Relaxed crystal structures

NaMnO2 (C2/m), relaxed in r2SCAN+rVV10:
{"group": "C2/m", "cell": {"a": 5.641, "b": 2.846, "c": 5.736, "beta": 113.21}, "sites": [["Mn", "2a", 0, 0, 0], ["Na", "2d", 0, 0.5, 0.5], ["O", "4i", 0.2946, 0, 0.7933]]}

NaMnO2 (Pmmn), relaxed in r2SCAN+rVV10:
{"group": "Pmmn", "origin": 2, "cell": {"a": 2.844, "b": 4.77, "c": 6.264}, "sites": [["Mn", "2a", 0.25, 0.25, 0.6249], ["Na", "2a", 0.25, 0.25, 0.123], ["O", "2b", 0.25, 0.75, 0.1714], ["O", "2b", 0.25, 0.75, 0.5829]]}

CaMn2O4 (Cmcm), relaxed in r2SCAN+rVV10:
{"group": "Cmcm", "cell": {"a": 3.103, "b": 9.85, "c": 9.568}, "sites": [["Ca", "4c", 0, 0.3983, 0.25], ["Mn", "8f", 0, 0.137, 0.0668], ["O", "4c", 0, 0.0693, 0.25], ["O", "8f", 0, 0.224, 0.6063], ["O", "4b", 0, 0.5, 0]]}

KNaMn2O4 (C2/m), relaxed in r2SCAN+rVV10:
{"group": "C2/m", "cell": {"a": 5.792, "b": 2.868, "c": 12.104, "beta": 112.44}, "sites": [["Na", "2a", 0, 0, 0], ["K", "2c", 0, 0, 0.5], ["Mn", "4i", 0.4824, 0, 0.2337], ["O", "4i", 0.7863, 0, 0.1371], ["O", "4i", 0.1806, 0, 0.3294]]}

KNaMn2O4 (C2/m), relaxed in r2SCAN+rVV10:
{"group": "C2/m", "cell": {"a": 10.98, "b": 2.853, "c": 6.344, "beta": 95.71}, "sites": [["K", "2a", 0, 0, 0], ["Na", "2d", 0, 0.5, 0.5], ["Mn", "4i", 0.2433, 0, 0.7087], ["O", "4i", 0.6486, 0, 0.7989], ["O", "4i", 0.849, 0, 0.63]]}

NaLiMn2O4 (C2/m), relaxed in r2SCAN+rVV10:
{"group": "C2/m", "cell": {"a": 10.108, "b": 2.822, "c": 5.562, "beta": 95.22}, "sites": [["Na", "2a", 0, 0, 0], ["Li", "2d", 0, 0.5, 0.5], ["Mn", "4i", 0.2529, 0, 0.7412], ["O", "4i", 0.6454, 0, 0.845], ["O", "4i", 0.8641, 0, 0.6343]]}

KNaMn2O4 (P21/m), relaxed in r2SCAN+rVV10:
{"group": "P2_1/m", "cell": {"a": 8.627, "b": 2.864, "c": 8.043, "beta": 104.12}, "sites": [["K", "2e", 0.9396, 0.25, 0.7986], ["Na", "2e", 0.4324, 0.25, 0.3111], ["Mn", "2e", 0.2358, 0.25, 0.5921], ["Mn", "2e", 0.3299, 0.75, 0.9411], ["O", "2e", 0.1387, 0.75, 0.6851], ["O", "2e", 0.3147, 0.75, 0.4769], ["O", "2e", 0.2382, 0.25, 0.0412], ["O", "2e", 0.4281, 0.25, 0.8366]]}

RbNaMn2O4 (Pmmn), relaxed in r2SCAN+rVV10:
{"group": "Pmmn", "origin": 2, "cell": {"a": 2.887, "b": 5.06, "c": 13.588}, "sites": [["Rb", "2a", 0.25, 0.25, 0.0665], ["Na", "2a", 0.25, 0.25, 0.5559], ["Mn", "2a", 0.25, 0.25, 0.783], ["Mn", "2a", 0.25, 0.25, 0.3291], ["O", "2b", 0.25, 0.75, 0.1239], ["O", "2b", 0.25, 0.75, 0.7643], ["O", "2b", 0.25, 0.75, 0.3107], ["O", "2b", 0.25, 0.75, 0.5779]]}

KNaMn2O4 (Pmmn), relaxed in r2SCAN+rVV10:
{"group": "Pmmn", "origin": 2, "cell": {"a": 2.859, "b": 4.979, "c": 13.249}, "sites": [["K", "2a", 0.25, 0.25, 0.0643], ["Na", "2a", 0.25, 0.25, 0.558], ["Mn", "2a", 0.25, 0.25, 0.7926], ["Mn", "2a", 0.25, 0.25, 0.3241], ["O", "2b", 0.25, 0.75, 0.1111], ["O", "2b", 0.25, 0.75, 0.7724], ["O", "2b", 0.25, 0.75, 0.3043], ["O", "2b", 0.25, 0.75, 0.5799]]}
